Relaxed crystal structures

Ba3AgBi4O12 (Im-3m), relaxed in r2SCAN:
{"group": "Im-3m", "cell": {"a": 8.626}, "sites": [["Ag", "2a", 0, 0, 0], ["Ba", "6b", 0, 0.5, 0.5], ["Bi", "8c", 0.25, 0.25, 0.25], ["O", "24h", 0, 0.2552, 0.2552]]}

Ba7Bi8O24 (Pm-3m), relaxed in r2SCAN:
{"group": "Pm-3m", "cell": {"a": 8.646}, "sites": [["Ba", "3d", 0.5, 0, 0], ["Ba", "3c", 0, 0.5, 0.5], ["Ba", "1b", 0.5, 0.5, 0.5], ["Bi", "8g", 0.2481, 0.2481, 0.2481], ["O", "12i", 0, 0.2632, 0.2632], ["O", "12j", 0.5, 0.2514, 0.2514]]}

Ba7Bi8O24 (R32), relaxed in r2SCAN:
{"group": "R32", "cell": {"a": 12.242, "c": 14.908}, "sites": [["Ba", "3a", 0, 0, 0], ["Ba", "9d", 0.5005, 0, 0], ["Ba", "9e", 0.504, 0, 0.5], ["Bi", "6c", 0, 0, 0.2528], ["Bi", "18f", 0.0023, 0.5005, 0.2493], ["O", "9d", 0.2297, 0, 0], ["O", "9d", 0.7335, 0, 0], ["O", "9e", 0.2757, 0, 0.5], ["O", "9e", 0.7506, 0, 0.5], ["O", "18f", 0.068, 0.9009, 0.1655], ["O", "18f", 0.0691, 0.1775, 0.6749]]}

Ba7Bi6InO21 (R-3), relaxed in r2SCAN:
{"group": "R-3", "cell": {"a": 16.206, "c": 7.501}, "sites": [["Ba", "3a", 0, 0, 0], ["Ba", "18f", 0.2328, 0.1866, 0.3365], ["In", "3b", 0, 0, 0.5], ["Bi", "18f", 0.0467, 0.2365, 0.1687], ["O", "18f", 0.0222, 0.1183, 0.3354], ["O", "18f", 0.2122, 0.0694, -0.0043], ["O", "18f", 0.2603, 0.3089, 0.6671], ["O", "9e", 0.5, 0, 0]]}

Ba5Bi6O18 (R3), relaxed in r2SCAN:
{"group": "R3", "cell": {"a": 6.031, "c": 43.215}, "sites": [["Ba", "3a", 0, 0, 0.7213], ["Ba", "3a", 0, 0, 0.4487], ["Ba", "3a", 0, 0, 0.1743], ["Ba", "3a", 0, 0, 0.8991], ["Ba", "3a", 0, 0, 0.6267], ["Bi", "3a", 0, 0, 0.9872], ["Bi", "3a", 0, 0, 0.3611], ["Bi", "3a", 0, 0, 0.0857], ["Bi", "3a", 0, 0, 0.8113], ["Bi", "3a", 0, 0, 0.537], ["Bi", "3a", 0, 0, 0.2628], ["O", "9b", 0.6082, 0.0032, 0.0073], ["O", "9b", 0.4613, 0.024, 0.7299], ["O", "9b", 0.5352, 0.0076, 0.4511], ["O", "9b", 0.4709, -0.0003, 0.174], ["O", "9b", 0.5269, -0.0116, 0.8967], ["O", "9b", 0.4347, -0.0246, 0.6171]]}

Ba5Bi6O18 (R-3), relaxed in r2SCAN:
{"group": "R-3", "cell": {"a": 6.035, "c": 44.504}, "sites": [["Ba", "3a", 0, 0, 0], ["Ba", "6c", 0, 0, 0.9107], ["Ba", "6c", 0, 0, 0.6272], ["Bi", "6c", 0, 0, 0.1749], ["Bi", "6c", 0, 0, 0.5453], ["Bi", "6c", 0, 0, 0.2689], ["O", "18f", 0.6028, 0.0226, 0.1911], ["O", "18f", 0.458, 0.019, 0.9092], ["O", "18f", 0.2239, 0.3434, 0.9603]]}
